Relaxed surfaces of Ti6CO2 (P-31m)

Miller indices refer to the conventional cell with roughly a = 5.2 Å, c = 4.8 Å. A slab's termination, or an adsorbate's site, needn't be the most stable one. Unless it was free, the lattice is the bulk crystal's, which may come from another functional.

A (2-1-11) slab (5 C, 10 O and 30 Ti atoms), relaxed in r2SCAN:
45
Lattice="7.0532 0 0 1.3369 6.9254 0 0 0 26.0949" pbc="T T F"
O 4.838 5.78 7.731
C 3.275 2.68 8.219
Ti 3.336 4.729 8.298
Ti 5.31 2.418 8.419
Ti 0.172 0.155 8.474
Ti 3.087 0.608 8.65
Ti 1.233 2.814 8.715
Ti 6.401 5.227 8.671
O 3.007 6.293 9.626
O 6.788 1.709 9.667
Ti 3.406 2.799 10.507
Ti 5.3 0.484 10.571
Ti 1.506 5.12 10.578
C 6.48 5.33 10.742
Ti 6.318 3.259 10.941
Ti 1.192 0.937 10.965
Ti 4.4 5.559 11.014
O 4.849 2.074 11.919
O 2.96 4.349 11.913
Ti 3.413 0.856 12.839
Ti 1.498 3.174 12.842
Ti 6.627 5.479 12.834
C 1.337 1.103 13.047
Ti 6.314 1.351 13.256
Ti 4.437 3.653 13.261
Ti 2.512 5.958 13.253
O 4.878 0.133 14.176
O 1.05 4.783 14.181
Ti 1.482 1.27 15.13
Ti 6.664 3.573 15.081
Ti 4.746 5.873 15.154
C 4.583 3.802 15.353
Ti 4.427 1.723 15.524
Ti 2.504 4.013 15.517
Ti 7.658 6.334 15.588
O 2.939 0.498 16.428
O 1.003 2.84 16.469
Ti 6.64 1.599 17.444
Ti 4.663 3.905 17.424
Ti 2.778 6.318 17.38
Ti 2.501 2.052 17.62
Ti 5.754 6.714 17.676
Ti 7.727 4.404 17.797
C 7.789 6.453 17.876
O 6.226 3.353 18.364

A (11-21) slab (5 C, 10 O and 30 Ti atoms), relaxed in r2SCAN with the first 18 atoms held:
45
Lattice="7.0532 0 0 1.3369 6.9254 0 0 0 25.1363" pbc="T T F"
C 7.053 5.822 10.949
Ti 0.095 0.079 11.911
Ti 5.243 2.385 11.908
Ti 3.335 4.696 11.908
O 7.338 2.175 12.089
O 3.527 6.792 12.089
Ti 2.379 1.963 12.267
Ti 7.529 4.271 12.27
Ti 5.621 6.583 12.27
C 3.811 3.146 13.228
Ti 7.146 2.02 14.187
Ti 5.243 4.328 14.19
Ti 3.338 6.634 14.187
O 7.338 4.116 14.368
O 5.432 6.424 14.368
Ti 4.287 1.595 14.549
Ti 2.379 3.907 14.549
Ti 7.526 6.212 14.546
O 5.423 0.593 7.378
O 1.61 5.213 7.378
Ti 3.364 0.786 7.491
Ti 1.409 3.155 7.491
Ti 6.611 5.457 7.504
Ti 0.439 0.362 7.81
Ti 5.655 2.609 7.787
Ti 3.634 5.058 7.787
C 1.895 1.564 8.648
Ti 5.28 0.456 9.625
Ti 3.339 2.756 9.605
Ti 1.449 5.098 9.625
O 5.433 2.569 9.823
O 3.552 4.847 9.823
Ti 2.391 0.019 9.99
Ti 0.472 2.345 9.99
Ti 5.636 4.652 9.975
C 0.576 0.475 15.517
Ti 2.022 1.669 16.367
Ti 7.283 3.922 16.413
Ti 5.231 6.407 16.413
Ti 6.183 1.262 16.666
Ti 4.158 3.432 16.75
Ti 2.411 5.832 16.666
O 4.117 1.444 16.854
O 2.199 3.768 16.854
C 5.61 4.631 17.141

A (20-23) slab (8 C, 16 O and 48 Ti atoms), relaxed in r2SCAN:
72
Lattice="5.1845 0 0 2.5923 16.52 0 0 0 25.7133" pbc="T T F"
Ti 3.542 2.205 7.633
Ti 3.565 9.833 7.976
C 5.336 2.938 8.205
Ti 0.788 0.929 8.296
O 2.622 15.699 8.328
Ti 4.356 4.72 8.581
O 5.086 6.598 8.583
Ti 5.915 8.386 8.764
Ti 4.168 12.23 9.013
Ti 6.122 16.269 9.09
Ti 1.82 3.499 9.326
O 2.597 5.386 9.368
C 2.494 9.183 9.509
Ti 3.405 7.269 9.564
Ti 6.896 11.102 9.659
O 2.505 13.013 9.768
Ti 3.393 14.901 9.933
Ti 4.368 2.261 10.186
Ti 6.039 6.022 10.381
Ti 4.251 9.857 10.57
O 5.174 11.756 10.684
Ti 6.002 13.699 10.768
C 5.142 15.614 10.828
Ti 1.738 1.031 10.991
O 2.63 2.938 11.166
Ti 3.481 4.86 11.296
Ti 1.718 8.643 11.424
Ti 3.422 12.461 11.657
Ti 6.885 16.31 11.834
O 5.207 1.709 12.021
Ti 0.902 3.638 12.155
C 5.203 5.538 12.233
Ti 4.318 7.45 12.27
O 5.186 9.359 12.418
Ti 6.03 11.277 12.534
Ti 4.301 15.098 12.693
Ti 3.475 2.406 13.021
Ti 1.746 6.227 13.18
O 2.591 8.145 13.295
Ti 3.459 10.054 13.443
C 2.574 11.966 13.481
Ti 6.875 13.866 13.558
O 2.57 15.795 13.692
Ti 0.892 1.194 13.88
Ti 4.354 5.043 14.057
Ti 6.059 8.862 14.289
Ti 4.295 12.644 14.417
O 5.146 14.566 14.548
Ti 6.039 16.473 14.723
C 2.635 1.89 14.886
Ti 1.775 3.805 14.946
O 2.603 5.748 15.029
Ti 3.526 7.647 15.143
Ti 6.923 11.482 15.332
Ti 3.409 15.243 15.528
Ti 4.384 2.603 15.78
O 5.271 4.492 15.945
Ti 6.065 6.402 16.055
Ti 4.372 10.235 16.149
C 5.283 8.321 16.204
O 5.18 12.118 16.346
Ti 5.956 14.005 16.388
Ti 1.655 1.235 16.623
Ti 3.609 5.274 16.701
Ti 1.862 9.118 16.949
O 2.69 10.906 17.13
Ti 3.42 12.784 17.133
Ti 4.396 0.055 17.417
O 5.155 1.805 17.385
C 2.441 14.566 17.508
Ti 4.212 7.671 17.737
Ti 4.235 15.299 18.08
